Relaxed surfaces of Zn6As3ClBr2 (Pbam)

Miller indices refer to the conventional cell with roughly a = 6.7 Å, b = 13.2 Å, c = 12.6 Å. A slab's termination, or an adsorbate's site, needn't be the most stable one. Unless it was free, the lattice is the bulk crystal's, which may come from another functional.

A (010) slab (12 As, 8 Br, 4 Cl and 24 Zn atoms), relaxed in r2SCAN+rVV10:
48
Lattice="6.7407 0 0 0 12.6168 0 0 0 25.334" pbc="T T F"
Br 1.194 2.161 7.253
Br 1.194 10.455 7.253
Cl 1.163 6.308 7.404
Zn 5.484 2.129 7.552
Zn 5.575 6.308 7.577
Zn 5.484 10.488 7.552
As 4.485 0 7.771
As 4.484 4.242 7.885
As 4.484 8.375 7.885
Zn 2.252 0 8.612
Zn 2.213 4.27 8.655
Zn 2.213 8.346 8.655
Zn 5.603 0 9.9
Zn 5.598 4.259 10.008
Zn 5.598 8.358 10.008
As 1.097 0 10.69
As 1.103 4.241 10.767
As 1.103 8.376 10.767
Br 4.488 2.095 11.268
Cl 4.447 6.308 11.31
Br 4.488 10.522 11.268
Zn 1.739 2.105 11.544
Zn 1.739 10.512 11.544
Zn 1.816 6.308 11.663
Zn 4.924 6.308 13.671
Zn 5.001 2.105 13.79
Zn 5.001 10.512 13.79
Cl 2.294 6.308 14.024
Br 2.253 2.095 14.066
Br 2.253 10.522 14.066
As 5.644 0 14.644
As 5.638 4.241 14.567
As 5.638 8.376 14.567
Zn 1.143 4.259 15.326
Zn 1.143 8.358 15.326
Zn 1.138 0 15.434
Zn 4.489 0 16.722
Zn 4.528 4.27 16.679
Zn 4.528 8.346 16.679
As 2.256 4.242 17.449
As 2.256 8.375 17.449
As 2.256 0 17.563
Zn 1.257 2.129 17.782
Zn 1.166 6.308 17.757
Zn 1.257 10.488 17.782
Cl 5.578 6.308 17.93
Br 5.547 2.161 18.081
Br 5.547 10.455 18.081

A (021) slab (24 As, 16 Br, 8 Cl and 48 Zn atoms), relaxed in r2SCAN+rVV10:
96
Lattice="6.7407 0 0 0 28.4801 0 0 0 26.35" pbc="T T F"
As 5.537 1.438 6.595
As 4.574 15.678 6.595
Br 2.232 3.784 7.457
Br 1.139 18.024 7.457
Zn 4.813 3.447 7.581
Zn 5.298 17.687 7.581
Zn 0.79 1.494 7.822
Zn 2.58 15.734 7.822
Zn 4.45 0.473 8.429
Zn 5.661 14.713 8.429
As 5.672 5.277 8.843
As 4.439 19.517 8.843
Cl 4.549 12.42 9.162
Cl 5.562 26.66 9.162
Br 2.238 7.512 9.277
Br 1.133 21.752 9.277
As 2.25 0.383 9.359
As 1.121 14.623 9.359
Zn 1.189 4.941 9.543
Zn 4.698 7.3 9.507
Zn 2.181 19.181 9.543
Zn 5.414 21.54 9.507
Zn 2.393 12.79 9.888
Zn 0.977 27.03 9.888
Zn 4.536 4.328 10.719
Zn 5.575 18.568 10.719
As 5.692 8.975 10.843
As 4.419 23.215 10.843
Br 5.625 1.874 10.926
Br 4.486 16.114 10.926
Zn 1.685 1.795 11.2
Zn 5.028 11.198 11.244
Zn 1.686 16.035 11.2
Zn 5.083 25.439 11.244
As 2.305 4.047 11.456
Zn 1.156 8.412 11.493
Cl 2.354 11.156 11.484
As 1.066 18.287 11.456
Zn 2.214 22.652 11.493
Cl 1.016 25.396 11.484
Zn 4.556 8.066 12.722
Zn 5.555 22.306 12.722
As 5.701 12.681 12.938
As 4.41 26.921 12.938
Br 5.645 5.588 12.981
Br 4.466 19.828 12.981
Zn 5.091 0.716 13.087
Zn 5.02 14.956 13.087
Zn 1.65 5.406 13.263
Zn 1.72 19.646 13.263
Br 1.096 0.535 13.369
As 2.331 7.682 13.412
Br 2.275 14.775 13.369
As 1.04 21.922 13.412
Zn 1.185 12.296 13.628
Zn 2.185 26.536 13.628
As 4.436 2.076 14.894
Cl 5.725 9.207 14.866
Zn 4.526 11.951 14.857
As 5.675 16.316 14.894
Cl 4.386 23.447 14.866
Zn 5.585 26.191 14.857
Zn 5.056 4.328 15.15
Zn 1.658 9.164 15.106
Zn 5.055 18.568 15.15
Zn 1.713 23.404 15.106
Br 1.116 4.249 15.423
Br 2.255 18.489 15.423
As 2.322 11.388 15.507
As 1.049 25.628 15.507
Zn 2.205 1.794 15.631
Zn 1.166 16.034 15.631
Zn 5.764 7.573 16.461
Zn 4.348 21.813 16.461
Zn 5.551 1.182 16.807
Zn 1.327 13.063 16.843
Zn 4.56 15.422 16.807
Zn 2.043 27.303 16.843
As 4.491 5.74 16.991
As 5.62 19.98 16.991
Br 5.608 12.85 17.072
Br 4.503 27.091 17.072
Cl 1.179 7.943 17.188
Cl 2.191 22.183 17.188
As 1.069 0.846 17.507
As 2.301 15.086 17.507
Zn 2.291 5.65 17.921
Zn 1.08 19.89 17.921
Zn 5.95 4.629 18.528
Zn 4.161 18.869 18.528
Zn 1.927 2.676 18.769
Zn 1.443 16.916 18.769
Br 4.509 2.339 18.893
Br 5.602 16.579 18.893
As 1.204 4.685 19.755
As 2.166 18.925 19.755
